Relaxed point defects in ZnAgGaSe3 (I-42d)

Each is one defect in a periodic cell, named by the atoms that it adds and removes. Nearby atoms may have rearranged, and its site needn't be the most stable one. Unless it was free, the lattice is the bulk crystal's, which may come from another functional.

One Ag vacancy (Ag15Ga16Se48Zn16), relaxed in r2SCAN+rVV10:
95
Lattice="5.848 11.6961 0 -5.848 11.6961 0 -2.924 14.6201 16.6707" pbc="T T T"
Zn -0.001 5.834 0.018
Zn -2.934 8.785 0.027
Zn 2.931 8.772 0.016
Zn -2.93 14.618 0.02
Zn 2.933 14.606 0.028
Zn 0.004 17.559 0.016
Zn 0.002 23.393 0.035
Zn -0.001 11.693 0.057
Se -1.558 7.19 1.336
Se 1.559 16.203 1.335
Se -4.308 10.339 1.366
Se 1.586 10.353 1.366
Se -1.585 13.036 1.368
Se 4.309 13.053 1.366
Se -4.31 16.178 1.362
Se -1.537 18.91 1.362
Ag 0.001 8.767 2.691
Ag -0.004 14.63 2.689
Ag -5.744 14.526 2.797
Ga -2.923 17.543 2.801
Ga 2.924 17.544 2.822
Ag -0.108 20.566 2.796
Ga -2.978 11.721 2.866
Ga 2.978 11.671 2.864
Se -1.581 10.224 4.166
Se 1.581 13.171 4.162
Se -1.608 16.057 4.178
Se 4.283 16.066 4.16
Se -4.239 19.033 4.174
Se 1.564 19.026 4.156
Se -4.378 12.979 4.357
Se -1.471 22.111 4.359
Ga -2.987 14.562 5.511
Ga -2.862 20.527 5.511
Ag 0.002 11.699 5.645
Ga 2.977 14.571 5.574
Ag 0.003 17.534 5.635
Ag -5.848 17.56 5.634
Ga 2.87 20.518 5.575
Se 1.416 21.936 6.841
Se -1.418 24.849 6.84
Se -1.574 7.442 6.991
Se -1.57 13.272 7.002
Se -4.306 15.959 6.995
Se 1.573 15.951 6.99
Se -1.544 19.13 6.996
Se -4.28 21.817 7.001
Zn -2.996 11.647 8.247
Zn -2.853 23.441 8.246
Zn 0 14.614 8.311
Zn -2.925 17.545 8.298
Zn 2.923 17.544 8.322
Zn -5.85 20.475 8.312
Zn 0.052 20.523 8.264
Zn -0.055 26.262 8.262
Se -1.369 10.332 9.627
Se -1.343 16.179 9.646
Se -4.506 18.91 9.647
Se 1.35 18.939 9.637
Se -1.348 22.017 9.644
Se -4.479 24.758 9.624
Se 1.345 24.767 9.641
Se -1.351 27.846 9.637
Ag -2.922 14.617 11
Ag -2.931 20.474 11.006
Ag 2.932 20.473 11.02
Ag -2.931 26.309 11.021
Ga 0.002 17.564 11.099
Ga -5.848 23.395 11.079
Ga -0.001 23.393 11.096
Ga -0.003 29.22 11.1
Se -1.45 13.044 12.488
Se -4.386 16.19 12.498
Se -1.466 18.893 12.497
Se -4.393 22.057 12.492
Se 1.463 22.057 12.499
Se -1.461 24.731 12.504
Se -4.388 27.911 12.494
Se -1.458 30.571 12.496
Ga -2.922 17.536 13.879
Ga -2.926 23.39 13.887
Ga 2.928 23.403 13.875
Ga -2.925 29.242 13.891
Ag -5.846 20.466 13.976
Ag 0.004 20.47 13.981
Ag -5.832 26.312 13.982
Ag -0.011 26.322 13.993
Se -1.574 16.165 15.346
Se -4.274 18.907 15.345
Se 1.581 24.77 15.348
Se -1.571 33.724 15.341
Se -1.577 22.015 15.355
Se -4.263 24.766 15.365
Se -1.588 27.865 15.368
Se -4.273 30.617 15.359
